Relaxed structures: I-42m Cu2HgSiTe4(110) on P63/mmc MoSe2(0001)

2 cells of Cu2HgSiTe4(110) on 11 of MoSe2(0001), with [1-10] along [5-4-10]; the film is strained by +3.8% and −1.5% in the plane and −0.9% along its normal. The learned potential PET-MAD placed the film on the substrate, for up to three pairs of terminations. DFT then relaxed up to 6 Å on each side of the interface, with the rest of the substrate held and the rest of the film rigid, and the same atoms of each slab alone.

The interface (24 Cu, 12 Hg, 44 Mo, 88 Se, 12 Si and 48 Te atoms), relaxed in r2SCAN+rVV10:
228
Lattice="-1.655 8.5995 0 -11.5849 -2.8665 0 0 0 64.8" pbc="T T F"
Se -9.925 -1.911 6.737
Se -11.58 0.955 6.737
Se -8.27 0.955 6.737
Se -4.96 0.955 6.737
Se -1.65 0.955 6.737
Se -9.925 3.822 6.737
Se -6.615 3.822 6.737
Se -3.305 3.822 6.737
Se -8.27 6.688 6.737
Se -4.96 6.688 6.737
Se -1.65 6.688 6.737
Mo -11.582 -0.956 8.391
Mo -8.272 -0.956 8.391
Mo -4.962 -0.956 8.391
Mo -9.927 1.91 8.391
Mo -6.617 1.91 8.391
Mo -3.307 1.91 8.391
Mo -11.582 4.777 8.391
Mo -8.272 4.777 8.391
Mo -4.962 4.777 8.391
Mo -1.652 4.777 8.391
Mo -3.307 7.643 8.391
Se -9.928 -1.912 10.04
Se -11.582 0.954 10.04
Se -8.273 0.954 10.04
Se -4.963 0.954 10.04
Se -1.653 0.954 10.04
Se -9.928 3.821 10.04
Se -6.617 3.821 10.04
Se -3.308 3.821 10.04
Se -8.273 6.687 10.04
Se -4.963 6.687 10.04
Se -1.653 6.687 10.04
Se -11.585 -0.955 13.325
Se -8.275 -0.956 13.325
Se -4.965 -0.955 13.325
Se -9.93 1.911 13.325
Se -6.62 1.911 13.325
Se -3.31 1.911 13.325
Se -11.585 4.777 13.325
Se -8.275 4.778 13.325
Se -4.965 4.777 13.325
Se -1.655 4.777 13.325
Se -3.31 7.644 13.325
Mo -9.93 -1.911 14.984
Mo -11.585 0.956 14.984
Mo -8.275 0.956 14.984
Mo -4.965 0.956 14.984
Mo -1.655 0.956 14.984
Mo -9.93 3.822 14.984
Mo -6.62 3.822 14.984
Mo -3.31 3.822 14.984
Mo -8.275 6.689 14.984
Mo -4.965 6.689 14.984
Mo -1.655 6.689 14.984
Se -11.585 -0.955 16.644
Se -8.275 -0.956 16.644
Se -4.965 -0.955 16.644
Se -9.93 1.911 16.644
Se -6.62 1.911 16.644
Se -3.31 1.911 16.644
Se -11.585 4.777 16.644
Se -8.275 4.778 16.644
Se -4.965 4.777 16.644
Se -1.655 4.777 16.644
Se -3.31 7.644 16.644
Se -9.93 -1.911 19.888
Se -11.585 0.956 19.888
Se -8.275 0.956 19.888
Se -4.965 0.956 19.888
Se -1.655 0.956 19.888
Se -9.93 3.822 19.888
Se -6.62 3.822 19.888
Se -3.31 3.822 19.888
Se -8.275 6.689 19.888
Se -4.965 6.689 19.888
Se -1.655 6.689 19.888
Mo -11.585 -0.955 21.547
Mo -8.275 -0.956 21.547
Mo -4.965 -0.955 21.547
Mo -9.93 1.911 21.547
Mo -6.62 1.911 21.547
Mo -3.31 1.911 21.547
Mo -11.585 4.777 21.547
Mo -8.275 4.778 21.547
Mo -4.965 4.777 21.547
Mo -1.655 4.777 21.547
Mo -3.31 7.644 21.547
Se -9.93 -1.911 23.206
Se -11.585 0.956 23.206
Se -8.275 0.956 23.206
Se -4.965 0.956 23.206
Se -1.655 0.956 23.206
Se -9.93 3.822 23.206
Se -6.62 3.822 23.206
Se -3.31 3.822 23.206
Se -8.275 6.689 23.206
Se -4.965 6.689 23.206
Se -1.655 6.689 23.206
Se -4.976 -0.958 26.424
Se -3.3 1.913 26.442
Se -4.981 4.757 26.445
Se -3.315 7.64 26.447
Se -11.585 -0.95 26.472
Se -8.309 -0.93 26.471
Se -9.934 1.931 26.488
Se -6.64 1.907 26.477
Se -11.59 4.783 26.508
Se -8.297 4.773 26.468
Se -1.662 4.784 26.462
Mo -9.94 -1.897 28.146
Mo -4.948 0.943 28.087
Mo -11.597 0.969 28.122
Mo -1.667 0.951 28.117
Mo -6.625 3.823 28.125
Mo -3.32 3.82 28.11
Mo -8.29 6.715 28.089
Mo -4.989 6.673 28.085
Mo -1.683 6.685 28.127
Mo -8.294 0.965 28.155
Mo -9.935 3.824 28.163
Se -8.267 4.831 29.742
Se -3.359 7.619 29.743
Se -8.273 -0.951 29.798
Se -4.969 -0.956 29.757
Se -11.6 -0.935 29.772
Se -9.95 1.913 29.815
Se -6.57 1.89 29.776
Se -3.32 1.905 29.768
Se -11.636 4.792 29.838
Se -4.969 4.78 29.775
Se -1.68 4.773 29.787
Cu -12.504 4.978 32.131
Cu -6.324 1.944 32.201
Te -1.255 0.729 32.615
Te -8.152 3.557 32.646
Te -10.759 0.462 34.133
Te -5.783 6.229 34.069
Te -4.909 1.347 34.204
Si -2.775 -0.186 34.35
Te -11.561 4.178 34.342
Si -9.467 2.655 34.507
Hg -4.23 4.029 34.739
Hg -9.192 -1.736 34.795
Cu -6.908 5.558 36.339
Cu -11.906 -0.192 36.368
Te -1.368 0.278 36.41
Cu -6.232 1.207 36.442
Te -7.921 3.132 36.448
Cu -1.358 6.944 36.511
Te -7.119 -1.239 36.642
Te -2.184 4.487 36.638
Si -8.71 -1.674 38.631
Hg -2.935 -0.287 38.626
Te -10.661 -0.056 38.63
Te -4.913 1.755 38.626
Hg -9.555 2.579 38.626
Si -3.745 4.059 38.631
Te -11.533 4.621 38.626
Te -5.696 5.678 38.63
Te -7.153 -1.226 40.6
Te -2.188 4.507 40.6
Cu -12.042 -0.242 40.785
Cu -6.243 1.195 40.761
Cu -12.863 4.062 40.761
Cu -7.077 5.49 40.785
Te -1.366 0.204 40.945
Te -7.986 3.071 40.945
Hg -8.728 -1.72 42.914
Si -2.917 -0.24 42.919
Te -10.705 0.322 42.915
Te -4.869 1.378 42.919
Si -9.537 2.626 42.919
Hg -3.763 4.013 42.914
Te -11.489 4.244 42.919
Te -5.74 6.055 42.915
Te -1.36 0.207 44.889
Te -7.98 3.073 44.889
Cu -12.035 -0.238 45.05
Cu -7.07 5.495 45.05
Cu -6.249 1.191 45.073
Cu -12.869 4.057 45.073
Te -7.158 -1.229 45.234
Te -2.193 4.504 45.234
Si -8.71 -1.674 47.208
Hg -2.935 -0.287 47.203
Te -10.661 -0.056 47.208
Te -4.913 1.755 47.203
Hg -9.555 2.579 47.203
Si -3.745 4.059 47.208
Te -11.533 4.621 47.203
Te -5.696 5.678 47.208
Te -7.153 -1.226 49.178
Te -2.188 4.507 49.178
Cu -6.243 1.195 49.338
Cu -12.863 4.062 49.338
Cu -12.042 -0.242 49.362
Cu -7.077 5.49 49.362
Te -1.366 0.204 49.522
Te -7.986 3.071 49.522
Hg -8.728 -1.72 51.492
Si -2.917 -0.24 51.497
Te -10.705 0.322 51.492
Te -4.869 1.378 51.496
Si -9.537 2.626 51.497
Hg -3.763 4.013 51.492
Te -11.489 4.244 51.496
Te -5.74 6.055 51.492
Te -1.329 0.162 53.446
Te -7.949 3.029 53.446
Cu -0.581 2.61 53.534
Cu -7.201 5.477 53.534
Cu -6.098 1.191 53.787
Cu -12.718 4.057 53.787
Te -7.199 -1.201 53.858
Te -2.234 4.532 53.858
Hg -3.441 -0.109 55.287
Hg -10.061 2.757 55.287
Te -10.63 -0.016 55.582
Te -5.665 5.717 55.582
Si -8.664 -1.656 55.932
Si -3.7 4.077 55.932
Te -5.101 1.917 56.072
Te -11.721 4.784 56.072
Cu -0.768 3.416 57.197
Cu -7.388 6.283 57.197
Te -7.599 -1.075 58.07
Te -2.634 4.658 58.07

The strained slab of I-42m Cu2HgSiTe4(110) alone (24 Cu, 12 Hg, 12 Si and 48 Te atoms), relaxed in r2SCAN+rVV10:
96
Lattice="-1.655 8.5995 0 -11.5849 -2.8665 0 0 0 40.32" pbc="T T F"
Te -1.777 0.309 7.155
Te -8.396 3.179 7.155
Cu -6.513 1.943 7.987
Cu -1.549 7.675 7.988
Te -10.835 0.456 9.207
Te -5.871 6.188 9.207
Si -2.821 -0.24 9.305
Si -9.441 2.628 9.305
Te -4.814 1.387 9.604
Te -11.434 4.255 9.605
Hg -9.174 -1.594 9.922
Hg -4.209 4.138 9.921
Te -1.371 0.222 11.38
Te -7.99 3.088 11.38
Cu -11.891 -0.246 11.462
Cu -6.926 5.487 11.463
Cu -6.321 1.179 11.664
Cu -1.357 6.913 11.665
Te -7.094 -1.265 11.779
Te -2.129 4.468 11.779
Si -8.689 -1.687 13.732
Hg -2.915 -0.3 13.727
Te -10.641 -0.069 13.732
Te -4.892 1.742 13.728
Hg -9.535 2.566 13.727
Si -3.724 4.046 13.732
Te -11.512 4.608 13.728
Te -5.676 5.664 13.732
Te -7.132 -1.239 15.702
Te -2.167 4.494 15.702
Cu -12.021 -0.256 15.886
Cu -6.222 1.182 15.863
Cu -12.842 4.049 15.863
Cu -7.056 5.477 15.886
Te -1.345 0.191 16.047
Te -7.965 3.058 16.047
Hg -8.707 -1.733 18.016
Si -2.897 -0.254 18.021
Te -10.685 0.309 18.016
Te -4.848 1.365 18.02
Si -9.517 2.613 18.021
Hg -3.742 4 18.016
Te -11.468 4.231 18.02
Te -5.72 6.042 18.016
Te -1.34 0.194 19.991
Te -7.96 3.06 19.991
Cu -12.015 -0.251 20.151
Cu -6.229 1.178 20.175
Cu -12.848 4.044 20.175
Cu -7.05 5.482 20.151
Te -7.138 -1.242 20.335
Te -2.173 4.491 20.335
Si -8.689 -1.687 22.31
Hg -2.915 -0.3 22.304
Te -10.641 -0.069 22.309
Te -4.892 1.742 22.305
Hg -9.535 2.566 22.304
Si -3.724 4.046 22.31
Te -11.512 4.608 22.305
Te -5.676 5.664 22.309
Te -7.132 -1.239 24.279
Te -2.167 4.494 24.279
Cu -6.222 1.182 24.44
Cu -12.842 4.049 24.44
Cu -12.021 -0.256 24.463
Cu -7.056 5.477 24.463
Te -1.345 0.191 24.624
Te -7.965 3.058 24.624
Hg -8.707 -1.733 26.593
Si -2.897 -0.254 26.598
Te -10.685 0.309 26.594
Te -4.848 1.365 26.598
Si -9.517 2.613 26.598
Hg -3.742 4 26.593
Te -11.468 4.231 26.598
Te -5.72 6.042 26.594
Te -1.308 0.149 28.548
Te -7.928 3.016 28.548
Cu -0.561 2.597 28.635
Cu -7.181 5.464 28.635
Cu -6.077 1.178 28.888
Cu -12.697 4.044 28.888
Te -7.178 -1.214 28.96
Te -2.213 4.519 28.96
Hg -3.42 -0.122 30.389
Hg -10.04 2.744 30.389
Te -10.609 -0.029 30.683
Te -5.644 5.704 30.683
Si -8.644 -1.669 31.033
Si -3.679 4.064 31.033
Te -5.08 1.904 31.173
Te -11.7 4.771 31.173
Cu -0.747 3.403 32.299
Cu -7.367 6.27 32.299
Te -7.579 -1.088 33.172
Te -2.614 4.645 33.172
